Relaxed structures from a DFT study of the gas-phase silylation Ni(tmeda)Cl2 + Si2H6 → Ni(tmeda)(SiH3)Cl + SiH3Cl; tmeda: tetramethylethylenediamine

They can include metastable forms and fragments. Learned potentials proposed many of the starting structures.

A free molecule (6 C, 1 Cl, 19 H, 2 N, 1 Ni and 1 Si atoms, singlet), relaxed in ωB97X-D3(BJ):
30
pbc="F F F"
Ni 0.628 0.377 -0.858
C 1.315 -0.058 1.859
H 0.847 0.923 2.016
H 2.366 0.101 1.591
H 1.256 -0.644 2.795
N 0.643 -0.775 0.756
C 1.309 -2.078 0.552
H 0.869 -2.579 -0.321
H 1.183 -2.717 1.445
H 2.377 -1.92 0.368
C -0.779 -1.032 1.092
H -1.141 -1.814 0.412
H -0.865 -1.426 2.121
C -1.609 0.225 0.917
H -1.286 0.993 1.633
H -2.675 0.015 1.125
N -1.41 0.754 -0.438
C -1.728 2.187 -0.496
H -2.787 2.37 -0.233
H -1.524 2.553 -1.509
H -1.079 2.735 0.202
C -2.215 0.03 -1.433
H -3.297 0.17 -1.247
H -1.955 0.407 -2.431
H -1.984 -1.043 -1.407
Cl 0.62 1.468 -2.703
Si 2.784 0.243 -1.374
H 3.058 -0.649 -2.539
H 3.458 1.546 -1.629
H 3.619 -0.36 -0.264

A free molecule (6 C, 1 Cl, 19 H, 2 N, 1 Ni and 1 Si atoms, triplet), relaxed in ωB97X-D3(BJ):
30
pbc="F F F"
Ni 0.572 0.268 -1.226
C -2.245 1.069 -0.841
H -2.454 0.049 -1.18
H -2.146 1.688 -1.741
H -3.081 1.441 -0.221
N -0.981 1.118 -0.084
C -0.706 2.51 0.304
H 0.226 2.559 0.881
H -1.534 2.921 0.91
H -0.588 3.121 -0.602
C -1.027 0.244 1.104
H -0.198 0.539 1.763
H -1.969 0.393 1.665
C -0.878 -1.217 0.705
H -1.688 -1.503 0.02
H -0.959 -1.867 1.596
N 0.403 -1.443 0.006
C 0.337 -2.656 -0.827
H 0.154 -3.551 -0.205
H 1.29 -2.777 -1.36
H -0.454 -2.544 -1.578
C 1.512 -1.571 0.965
H 1.385 -2.476 1.588
H 2.46 -1.639 0.416
H 1.564 -0.689 1.612
Cl -0.302 -0.278 -3.2
Si 2.459 1.355 -0.323
H 3.77 0.643 -0.493
H 2.71 2.745 -0.829
H 2.37 1.55 1.172

The reactants' complex (6 C, 2 Cl, 22 H, 2 N, 1 Ni and 2 Si atoms, triplet), relaxed in ωB97X-D3(BJ):
35
pbc="F F F"
Ni -0.085 0.631 0.119
C 2.53 -0.625 -0.727
H 2.583 -0.996 0.302
H 3.115 -1.281 -1.397
H 2.961 0.384 -0.726
N 1.131 -0.553 -1.185
C 1.111 -0.069 -2.577
H 0.074 0.036 -2.917
H 1.665 -0.764 -3.234
H 1.587 0.92 -2.62
C 0.474 -1.873 -1.099
H 1.139 -2.662 -1.496
H -0.418 -1.84 -1.739
C 0.076 -2.196 0.333
H 0.959 -2.163 0.986
H -0.343 -3.218 0.39
N -0.895 -1.21 0.851
C -0.935 -1.268 2.323
H -1.648 -0.52 2.693
H 0.054 -1.028 2.729
H -1.258 -2.27 2.661
C -2.247 -1.471 0.328
H -2.924 -0.676 0.666
H -2.251 -1.449 -0.767
H -2.613 -2.45 0.689
Cl -1.702 1.22 -1.382
Cl 1.395 1.038 1.808
Si 0.383 3.558 -0.157
H -0.175 4.385 -1.258
H 0.971 2.338 -0.787
H 1.505 4.288 0.487
Si -1.269 3.041 1.406
H -0.883 3.523 2.757
H -1.501 1.57 1.522
H -2.566 3.651 1.018

The reactants' complex (6 C, 2 Cl, 22 H, 2 N, 1 Ni and 2 Si atoms, triplet), relaxed in ωB97X-V:
35
pbc="F F F"
Ni -0.072 0.532 0.101
C 2.543 -0.695 -0.738
H 2.603 -1.074 0.29
H 3.125 -1.347 -1.417
H 2.976 0.315 -0.734
N 1.139 -0.621 -1.19
C 1.121 -0.127 -2.582
H 0.084 -0.034 -2.929
H 1.689 -0.812 -3.24
H 1.586 0.869 -2.615
C 0.49 -1.949 -1.113
H 1.166 -2.733 -1.505
H -0.398 -1.922 -1.762
C 0.082 -2.273 0.318
H 0.963 -2.249 0.977
H -0.346 -3.293 0.371
N -0.886 -1.277 0.83
C -0.934 -1.329 2.305
H -1.639 -0.567 2.669
H 0.058 -1.103 2.717
H -1.274 -2.326 2.645
C -2.241 -1.545 0.308
H -2.922 -0.751 0.643
H -2.247 -1.532 -0.788
H -2.602 -2.525 0.677
Cl -1.68 1.175 -1.349
Cl 1.383 0.999 1.766
Si 0.354 3.77 -0.132
H -0.227 4.608 -1.216
H 0.954 2.565 -0.776
H 1.465 4.526 0.508
Si -1.294 3.259 1.465
H -0.889 3.777 2.8
H -1.547 1.796 1.613
H -2.585 3.893 1.083
